Relaxed surfaces of Ba2BiSbO6 (R-3)

Miller indices refer to the conventional cell with roughly a = 6.1 Å, c = 14.8 Å. A slab's termination, or an adsorbate's site, needn't be the most stable one. Unless it was free, the lattice is the bulk crystal's, which may come from another functional.

A (01-12) slab (6 Ba, 3 Bi, 18 O and 3 Sb atoms), relaxed in r2SCAN with the first 10 atoms held:
30
Lattice="6.0361 0 0 0 6.0799 0 0 0 26.8775" pbc="T T F"
O 4.536 1.258 12.209
O 1.309 1.536 12.183
Sb 0.044 0 12.392
Bi 3.062 3.04 12.392
O 4.815 4.544 12.6
O 1.589 4.822 12.574
O 0.046 0.277 14.373
Ba 3.095 0 14.525
Ba 0.055 3.04 14.542
O 3.104 2.763 14.694
O 4.433 4.427 8.131
Bi 0.024 5.999 8.052
O 1.63 4.399 8.171
Sb 3.048 3.045 8.338
O 1.678 1.634 8.419
O 4.434 1.645 8.402
Ba 3.033 0.001 10.189
Ba 0.019 3.007 10.173
O 3.084 3.3 10.244
O 0.034 5.865 10.229
O 4.302 4.619 16.519
O 1.493 4.158 16.587
Sb 3.131 2.998 16.719
Bi 0.129 6.065 16.758
O 1.979 1.369 16.94
O 4.759 1.837 16.873
Ba 0.181 3.112 18.683
O 3.118 3.273 18.697
Ba 3.274 5.932 18.693
O 5.971 5.744 18.928

A (01-12) slab (6 Ba, 3 Bi, 18 O and 3 Sb atoms), relaxed in r2SCAN:
30
Lattice="6.0361 0 0 0 6.0799 0 0 0 28.6665" pbc="T T F"
O 3.143 2.675 8.24
Ba 3.145 0.143 8.409
Bi 0.13 0.007 10.127
Sb 3.148 3.045 10.115
O 1.787 4.544 10.1
O 4.507 4.548 10.086
O 1.777 1.543 10.439
O 4.522 1.542 10.429
Ba 0.13 3.037 12.127
O 3.16 3.259 12.101
O 0.124 5.862 12.251
Ba 3.149 6.051 12.258
O 1.51 1.399 14.191
O 4.77 1.38 14.203
Sb 0.132 0 14.333
Bi 3.15 3.04 14.333
O 1.53 4.7 14.463
O 4.79 4.681 14.476
Ba 3.151 0.029 16.409
O 0.14 0.218 16.416
Ba 0.134 3.043 16.539
O 3.14 2.821 16.566
O 1.778 4.538 18.238
O 4.523 4.537 18.228
Bi 0.134 6.073 18.54
O 1.793 1.532 18.581
O 4.513 1.536 18.567
Sb 3.152 3.034 18.552
Ba 3.155 5.936 20.258
O 3.158 3.405 20.427

A (01-12) slab (10 Ba, 5 Bi, 30 O and 5 Sb atoms), relaxed in r2SCAN with the first 20 atoms held:
50
Lattice="6.0361 0 0 0 6.0799 0 0 0 35.4445" pbc="T T F"
O 0.046 0.277 14.373
Ba 3.095 0 14.525
Ba 0.055 3.04 14.542
O 3.104 2.763 14.694
O 1.561 4.298 16.493
O 4.371 4.575 16.467
Bi 0.088 0 16.675
Sb 3.106 3.04 16.675
O 1.841 1.504 16.884
O 4.651 1.782 16.858
O 3.108 3.317 18.656
Ba 3.117 0 18.825
Ba 0.121 3.04 18.809
O 0.13 5.803 18.978
O 4.624 1.258 20.776
O 1.397 1.536 20.75
Sb 0.132 0 20.959
Bi 3.15 3.04 20.959
O 1.677 4.822 21.141
O 4.903 4.544 21.167
Bi 0.022 6.069 8.034
O 1.633 4.437 8.214
O 4.426 4.471 8.172
Sb 3.048 3.076 8.34
O 1.677 1.664 8.38
O 4.441 1.683 8.355
Ba 3.036 0.018 10.167
Ba 0.02 3.071 10.158
O 0.024 5.968 10.201
O 3.089 3.251 10.257
O 4.524 1.274 12.219
O 1.281 1.588 12.186
Sb 0.042 0.048 12.357
Bi 3.06 3.05 12.416
O 4.847 4.58 12.501
O 1.584 4.89 12.459
O 0.116 0.283 22.904
Ba 0.136 3.022 23.097
Ba 3.215 6.076 23.085
O 3.225 2.761 23.35
O 4.389 4.64 25.137
O 1.577 4.153 25.177
Sb 3.229 3.01 25.344
Bi 0.238 6.066 25.351
O 4.857 1.847 25.507
O 2.076 1.377 25.562
Ba 0.303 3.111 27.281
O 3.194 3.293 27.316
Ba 3.382 5.954 27.293
O 0.072 5.767 27.499
